Relaxed structures: C2/c ZnSiO3(100) on P42/mnm MgH2(101)

1 cell of ZnSiO3(100) on 2 of MgH2(101), with [001] along [10-1]; the film is strained by +1.7% and −1.9% in the plane and +0.4% along its normal. The learned potential PET-MAD placed the film on the substrate, for up to three pairs of terminations. DFT then relaxed up to 6 Å on each side of the interface, with the rest of the substrate held and the rest of the film rigid, and the same atoms of each slab alone.

The interface (64 H, 32 Mg, 48 O, 16 Si and 16 Zn atoms), relaxed in r2SCAN+rVV10:
176
Lattice="0 5.3745 0 -8.9351 0 0 0 0 50.4" pbc="T T F"
H -8.09 2.51 6.804
H -3.623 2.51 6.804
H -7.548 5.19 6.806
H -3.08 5.19 6.806
Mg -8.755 0.994 7.623
Mg -4.287 0.994 7.623
Mg -6.877 3.679 7.624
Mg -2.409 3.679 7.624
H -5.858 2.025 8.273
H -1.39 2.025 8.273
H -5.312 4.713 8.273
H -0.844 4.713 8.273
H -8.069 0.812 9.381
H -3.602 0.812 9.381
H -7.561 3.503 9.384
H -3.094 3.503 9.384
Mg -6.668 1.924 10.062
Mg -2.201 1.924 10.062
Mg -4.5 4.611 10.062
Mg -0.032 4.611 10.062
H -5.849 0.348 10.818
H -1.381 0.348 10.818
H -5.326 3.038 10.822
H -0.858 3.038 10.822
H -7.546 1.826 11.806
H -3.078 1.826 11.806
H -8.087 4.51 11.802
H -3.619 4.51 11.802
Mg -6.701 0.242 12.546
Mg -2.234 0.242 12.546
Mg -4.468 2.93 12.546
Mg 0 2.93 12.546
H -5.34 1.375 13.303
H -0.872 1.375 13.303
H -5.829 4.062 13.303
H -1.362 4.062 13.303
H -7.573 0.137 14.272
H -3.106 0.137 14.272
H -8.063 2.824 14.272
H -3.596 2.824 14.272
Mg -4.468 1.269 15.029
Mg 0 1.269 15.029
Mg -6.701 3.956 15.029
Mg -2.234 3.956 15.029
H -5.829 2.401 15.786
H -1.362 2.401 15.786
H -5.34 5.088 15.786
H -0.872 5.088 15.786
H -8.063 1.163 16.756
H -3.596 1.163 16.756
H -7.573 3.851 16.756
H -3.106 3.851 16.756
Mg -6.701 2.295 17.513
Mg -2.234 2.295 17.513
Mg -4.468 4.983 17.513
Mg 0 4.983 17.513
H -5.829 0.74 18.27
H -1.362 0.74 18.27
H -5.34 3.427 18.27
H -0.872 3.427 18.27
H -7.573 2.19 19.239
H -3.106 2.19 19.239
H -8.063 4.877 19.239
H -3.596 4.877 19.239
Mg -6.701 0.634 19.996
Mg -2.234 0.634 19.996
Mg -4.468 3.322 19.996
Mg 0 3.322 19.996
H -5.276 1.691 20.706
H -5.916 4.401 20.689
H -1.362 4.441 20.718
H -0.854 1.758 20.766
H -3.602 3.2 21.733
H -2.999 0.537 21.77
H -7.548 0.621 21.763
H -8.185 3.276 21.794
Mg -2.18 4.272 22.444
Mg -6.801 4.364 22.427
Mg -4.472 1.508 22.469
Mg -0.033 1.673 22.549
H -5.819 2.827 22.959
H -5.254 5.267 23.073
H -0.738 5.359 23.183
H -1.455 2.702 23.264
H -2.988 4.385 24.211
H -3.758 2.117 24.273
Mg -4.939 3.661 24.395
H -8.307 1.672 24.46
H -7.23 4.461 24.47
Mg -0.107 0.052 24.999
Mg -2.1 2.867 25.155
H -5.938 2.2 25.306
H -0.38 3.679 25.333
H -4.811 5.286 25.278
H -1.818 0.996 25.414
Zn -3.221 0.246 25.863
Mg -7.501 3.057 25.976
Zn -5.889 0.73 26.314
O -2.706 3.973 26.805
O -4.184 1.318 27.223
O -7.463 1.518 27.241
O -6.415 4.265 27.158
O -0.495 5.207 27.396
O -0.817 2.495 27.457
Si -1.482 3.938 27.85
Si -8.845 1.251 27.996
Si -6.087 4.141 28.738
Si -4.429 1.431 28.801
O -5.089 2.892 29.139
O -5.431 0.191 29.252
O -1.643 3.971 29.456
O -8.909 1.248 29.604
O -7.425 3.866 29.624
O -3.082 1.216 29.666
Zn -7.543 2.304 30.702
Zn -1.715 2.304 30.68
Zn -8.726 4.982 30.741
Zn -2.891 4.987 30.68
O -1.501 0.593 31.799
O -7.393 0.735 31.793
O -0.018 3.289 31.797
O -3.037 3.416 31.781
O -4.975 1.633 31.989
O -5.446 4.323 31.977
Si -5.97 0.418 32.471
Si -4.458 3.107 32.475
Si -1.512 0.59 33.428
Si -0.002 3.278 33.431
O -0.999 2.066 33.914
O -0.521 4.75 33.925
O -2.936 0.291 34.121
O -5.983 0.389 34.1
O -7.519 2.959 34.129
O -4.458 3.094 34.105
Zn -7.335 1.381 35.224
Zn -4.28 1.402 35.231
Zn -6.161 4.067 35.22
Zn -3.102 4.09 35.229
O -5.979 2.377 36.347
O -2.92 2.509 36.323
O -7.502 5.177 36.33
O -4.454 5.081 36.352
O -0.978 0.721 36.527
O -0.507 3.406 36.539
Si -1.502 2.191 37.022
Si -8.926 4.88 37.025
Si -5.979 2.363 37.977
Si -4.47 5.051 37.981
O -4.989 1.149 38.475
O -5.466 3.838 38.464
O -1.515 2.162 38.65
O -7.404 2.064 38.671
O -3.052 4.732 38.679
O -8.926 4.867 38.655
Zn -7.623 0.532 39.82
Zn -1.738 0.49 39.78
Zn -8.781 3.187 39.762
Zn -2.876 3.178 39.783
O -3.06 1.597 40.809
O -1.514 4.197 40.914
O -7.389 4.302 40.893
O -0.011 1.573 40.956
O -5.471 2.418 40.989
O -4.903 5.112 41.007
Si -5.915 3.903 41.461
Si -4.444 1.253 41.579
Si -1.586 4.253 42.547
Si -0.068 1.559 42.594
O -1.196 0.413 42.993
O -0.325 3.194 43.046
O -5.994 3.891 43.099
O -4.426 1.182 43.16
O -7.695 1.054 43.345
O -2.877 3.725 43.265
Zn -7.747 4.559 43.318
Zn -4.335 4.771 43.641

The strained slab of C2/c ZnSiO3(100) alone (48 O, 16 Si and 16 Zn atoms), relaxed in r2SCAN+rVV10:
80
Lattice="0 5.3745 0 -8.9351 0 0 0 0 30.24" pbc="T T F"
Zn -6.121 0.686 6.709
O -2.758 4.395 7.014
Zn -2.707 0.888 7.057
O -7.582 1.731 7.064
O -4.461 1.567 7.247
O -6.027 4.28 7.197
O -1.192 2.255 7.305
O -0.318 5.037 7.35
Si -8.865 1.198 7.798
Si -1.445 3.89 7.757
Si -6.006 4.215 8.78
Si -4.539 1.567 8.885
O -5.569 0.371 9.343
O -3.067 1.15 9.447
O -8.926 1.249 9.43
O -4.958 3.06 9.354
O -1.497 3.877 9.392
O -7.383 3.854 9.553
Zn -2.824 4.92 10.521
Zn -7.576 2.266 10.572
Zn -1.668 2.266 10.596
Zn -8.711 4.959 10.581
O -1.523 0.58 11.684
O -7.411 0.72 11.698
O -0.014 3.279 11.695
O -3.034 3.385 11.666
O -4.979 1.629 11.881
O -5.45 4.319 11.869
Si -5.973 0.415 12.363
Si -4.462 3.104 12.367
Si -1.516 0.587 13.319
Si -0.006 3.274 13.323
O -1.003 2.062 13.806
O -0.525 4.747 13.817
O -2.94 0.288 14.013
O -5.987 0.386 13.992
O -7.523 2.956 14.021
O -4.463 3.09 13.997
Zn -7.339 1.377 15.116
Zn -4.284 1.398 15.123
Zn -6.165 4.064 15.111
Zn -3.106 4.086 15.121
O -5.983 2.373 16.239
O -2.924 2.506 16.215
O -4.458 5.078 16.244
O -7.506 5.174 16.222
O -0.982 0.718 16.419
O -0.511 3.402 16.431
Si -1.506 2.188 16.913
Si -8.93 4.877 16.917
Si -5.983 2.36 17.869
Si -4.474 5.047 17.872
O -4.993 1.146 18.367
O -5.47 3.835 18.356
O -1.519 2.158 18.542
O -8.93 4.863 18.547
O -7.407 2.061 18.563
O -3.056 4.729 18.571
Zn -7.627 0.528 19.712
Zn -1.742 0.487 19.672
Zn -8.785 3.183 19.654
Zn -2.88 3.175 19.674
O -3.064 1.593 20.7
O -0.015 1.57 20.848
O -1.518 4.194 20.805
O -7.393 4.298 20.784
O -5.475 2.415 20.881
O -4.907 5.108 20.899
Si -5.919 3.9 21.353
Si -4.448 1.25 21.471
Si -1.59 4.25 22.439
Si -0.072 1.555 22.486
O -1.2 0.41 22.885
O -0.329 3.191 22.938
O -5.998 3.887 22.991
O -4.43 1.179 23.052
O -7.699 1.051 23.236
O -2.881 3.722 23.157
Zn -7.751 4.555 23.209
Zn -4.339 4.768 23.532
